Relaxed surfaces of Pt3Ga (Pm-3m)

Miller indices refer to the conventional cell with roughly a = 3.9 Å. A slab's termination, or an adsorbate's site, needn't be the most stable one. Unless it was free, the lattice is the bulk crystal's, which may come from another functional.

A (111) slab (7 Ga and 21 Pt atoms), relaxed in r2SCAN with the first 12 atoms held:
28
Lattice="5.5265 0 0 2.7632 4.7861 0 0 0 27.7571" pbc="T T F"
Ga 0 0 11.622
Pt 2.763 0 11.622
Pt 1.382 2.393 11.622
Pt 4.145 2.393 11.622
Pt 1.382 0.798 13.879
Pt 4.145 0.798 13.879
Pt 2.763 3.191 13.879
Ga 5.526 3.191 13.879
Ga 2.763 1.595 16.135
Pt 5.526 1.595 16.135
Pt 4.145 3.988 16.135
Pt 6.908 3.988 16.135
Ga 5.526 3.191 7.131
Pt 1.392 0.804 7.154
Pt 4.134 0.804 7.154
Pt 2.763 3.178 7.154
Ga 2.763 1.595 9.351
Pt 5.526 1.596 9.388
Pt 4.146 3.988 9.388
Pt 6.907 3.988 9.388
Ga 0 0 18.406
Pt 4.146 2.394 18.369
Pt 6.907 2.394 18.369
Pt 5.526 4.785 18.369
Pt 1.371 0.792 20.603
Pt 4.155 0.792 20.603
Pt 2.763 3.203 20.603
Ga 5.526 3.191 20.626

A (221) slab (8 Ga and 24 Pt atoms), relaxed in r2SCAN with the first 12 atoms held:
32
Lattice="5.5265 0 0 2.7632 8.2897 0 0 0 23.9895" pbc="T T F"
Ga 2.763 6.448 10.367
Pt 5.526 6.448 10.367
Pt 1.382 4.145 11.018
Pt 4.145 4.145 11.018
Pt 2.763 1.842 11.669
Ga 5.526 1.842 11.669
Pt 4.145 7.829 12.32
Pt 6.908 7.829 12.32
Pt 2.763 5.526 12.972
Ga 5.526 5.526 12.972
Pt 1.382 3.224 13.623
Pt 4.145 3.224 13.623
Pt 1.39 1.17 7.24
Pt 4.137 1.17 7.24
Ga 2.763 3.173 7.679
Ga 5.526 7.279 7.765
Pt 2.763 7.263 7.915
Pt 4.159 5.068 8.411
Pt 6.894 5.068 8.411
Pt 5.526 2.783 9.04
Pt 1.389 0.506 9.792
Pt 4.138 0.506 9.792
Ga 2.763 0.886 14.244
Pt 5.526 0.908 14.224
Pt 4.117 6.823 15.01
Pt 6.936 6.823 15.01
Ga 2.763 4.582 15.606
Pt 5.526 4.615 15.582
Pt 1.387 2.356 16.174
Pt 4.14 2.356 16.174
Pt 2.763 0.083 16.689
Ga 5.526 0.135 16.696

A (110) slab (12 Ga and 36 Pt atoms), relaxed in r2SCAN with the first 20 atoms held:
48
Lattice="5.5265 0 0 0 7.8156 0 0 0 30.7994" pbc="T T F"
Pt 0 0 12.636
Ga 2.763 0 12.636
Pt 0 3.908 12.636
Ga 2.763 3.908 12.636
Pt 1.382 1.954 14.018
Pt 4.145 1.954 14.018
Pt 1.382 5.862 14.018
Pt 4.145 5.862 14.018
Ga 0 0 15.4
Pt 2.763 0 15.4
Ga 0 3.908 15.4
Pt 2.763 3.908 15.4
Pt 1.382 1.954 16.781
Pt 4.145 1.954 16.781
Pt 1.382 5.862 16.781
Pt 4.145 5.862 16.781
Pt 0 0 18.163
Ga 2.763 0 18.163
Pt 0 3.908 18.163
Ga 2.763 3.908 18.163
Pt 0 0 7.232
Ga 2.763 0 7.3
Pt 1.379 1.893 8.528
Pt 4.147 1.893 8.528
Pt 1.379 5.922 8.528
Pt 4.147 5.922 8.528
Ga 0 3.908 9.442
Pt 2.763 3.908 9.755
Ga 0 0 9.944
Pt 2.763 0 10.031
Pt 1.382 2.023 11.273
Pt 4.145 2.023 11.273
Pt 1.382 5.793 11.273
Pt 4.145 5.793 11.273
Pt 1.382 1.885 19.526
Pt 4.145 1.885 19.526
Pt 1.382 5.931 19.526
Pt 4.145 5.931 19.526
Pt 2.763 3.908 20.768
Ga 0 3.908 20.856
Pt 2.763 0 21.044
Ga 0 0 21.357
Pt 1.379 2.015 22.272
Pt 4.147 2.015 22.272
Pt 1.379 5.801 22.272
Pt 4.147 5.801 22.272
Ga 2.763 3.908 23.499
Pt 0 3.908 23.567

A (211) slab (7 Ga and 21 Pt atoms), relaxed in r2SCAN with the first 12 atoms held:
28
Lattice="5.5265 0 0 0 6.7685 0 0 0 24.5898" pbc="T T F"
Pt 1.382 2.256 10.301
Pt 4.145 2.256 10.301
Ga 0 4.512 11.098
Pt 2.763 4.512 11.098
Pt 1.382 0 11.896
Pt 4.145 0 11.896
Pt 0 2.256 12.694
Ga 2.763 2.256 12.694
Pt 1.382 4.512 13.491
Pt 4.145 4.512 13.491
Ga 0 0 14.289
Pt 2.763 0 14.289
Pt 1.369 0.175 7.374
Pt 4.157 0.175 7.374
Ga 0 2.387 7.857
Pt 2.763 2.364 7.918
Pt 1.352 4.504 8.639
Pt 4.174 4.504 8.639
Ga 2.763 6.671 9.544
Pt 0 6.702 9.614
Pt 1.383 2.28 15.015
Pt 4.144 2.28 15.015
Pt 0 4.451 16.047
Ga 2.763 4.616 16.147
Pt 1.351 6.752 16.627
Pt 4.175 6.752 16.627
Ga 0 2.164 17.284
Pt 2.763 2.334 17.292

A (111) slab with H added as an adsorbate (4 Ga, 1 H and 12 Pt atoms), relaxed in RPBE with the first 8 atoms held:
17
Lattice="5.6092 0 0 2.8046 4.8577 0 0 0 21.0898" pbc="T T F"
Ga 5.609 3.238 5.818
Pt 1.418 0.818 5.897
Pt 4.192 0.818 5.897
Pt 2.805 3.221 5.897
Ga 2.805 1.619 8.15
Pt 5.609 1.619 8.15
Pt 4.207 4.048 8.15
Pt 7.011 4.048 8.15
Pt 2.805 0.001 10.405
Pt 1.403 2.428 10.405
Pt 4.206 2.428 10.405
Ga 0 0 10.486
Pt 1.397 0.806 12.707
Pt 4.213 0.806 12.707
Pt 2.805 3.245 12.708
Ga 5.609 3.238 12.729
H 2.805 4.856 13.69

A (111) slab with H added as an adsorbate (4 Ga, 1 H and 12 Pt atoms), relaxed in RPBE with the first 8 atoms held:
17
Lattice="5.6092 0 0 2.8046 4.8577 0 0 0 21.0898" pbc="T T F"
Ga 5.609 3.238 5.818
Pt 1.418 0.818 5.897
Pt 4.192 0.818 5.897
Pt 2.805 3.221 5.897
Ga 2.805 1.619 8.15
Pt 5.609 1.619 8.15
Pt 4.207 4.048 8.15
Pt 7.011 4.048 8.15
Pt 6.905 2.328 10.43
Pt 4.109 2.486 10.395
Pt 5.625 4.847 10.418
Ga 8.369 4.843 10.471
Pt 4.248 0.943 12.666
Pt 2.579 3.258 12.66
Pt 1.407 0.65 12.789
Ga 5.564 3.249 12.762
H 0.981 0.359 14.289

A (111) slab with CO added as an adsorbate (1 C, 4 Ga, 1 O and 12 Pt atoms), relaxed in RPBE with the first 8 atoms held:
18
Lattice="5.6092 0 0 2.8046 4.8577 0 0 0 21.0898" pbc="T T F"
Ga 5.609 3.238 5.818
Pt 1.418 0.818 5.897
Pt 4.192 0.818 5.897
Pt 2.805 3.221 5.897
Ga 2.805 1.619 8.15
Pt 5.609 1.619 8.15
Pt 4.207 4.048 8.15
Pt 7.011 4.048 8.15
Ga 0 0 10.439
Pt 2.804 0.007 10.426
Pt 1.408 2.425 10.426
Pt 4.201 2.426 10.426
Ga 5.609 3.238 12.637
Pt 1.391 0.804 12.786
Pt 4.216 0.804 12.785
Pt 2.804 3.25 12.786
C 2.807 4.857 14.191
O 0.001 0 15.379

A (111) slab with CO added as an adsorbate (1 C, 4 Ga, 1 O and 12 Pt atoms), relaxed in RPBE with the first 8 atoms held:
18
Lattice="5.6092 0 0 2.8046 4.8577 0 0 0 21.0898" pbc="T T F"
Ga 5.609 3.238 5.818
Pt 1.418 0.818 5.897
Pt 4.192 0.818 5.897
Pt 2.805 3.221 5.897
Ga 2.805 1.619 8.15
Pt 5.609 1.619 8.15
Pt 4.207 4.048 8.15
Pt 7.011 4.048 8.15
Pt 1.504 2.371 10.314
Ga 2.857 4.827 10.38
Pt 4.308 2.349 10.496
Pt 5.728 4.81 10.496
Pt 1.246 0.853 12.585
Pt 2.69 3.35 12.586
Ga 5.559 3.268 12.656
Pt 4.037 0.904 13.007
C 4.266 0.774 14.852
O 4.357 0.723 16.005

A (111) slab (4 Ga and 12 Pt atoms), relaxed in RPBE with the first 8 atoms held:
16
Lattice="5.6092 0 0 2.8046 4.8577 0 0 0 21.0898" pbc="T T F"
Ga 5.609 3.238 5.818
Pt 1.418 0.818 5.897
Pt 4.192 0.818 5.897
Pt 2.805 3.221 5.897
Ga 2.805 1.619 8.15
Pt 5.609 1.619 8.15
Pt 4.207 4.048 8.15
Pt 7.011 4.048 8.15
Pt 4.209 2.43 10.401
Pt 7.008 2.43 10.401
Pt 5.609 4.855 10.401
Ga 0 0 10.46
Pt 1.39 0.803 12.665
Pt 4.217 0.803 12.663
Pt 2.804 3.251 12.664
Ga 5.609 3.238 12.753
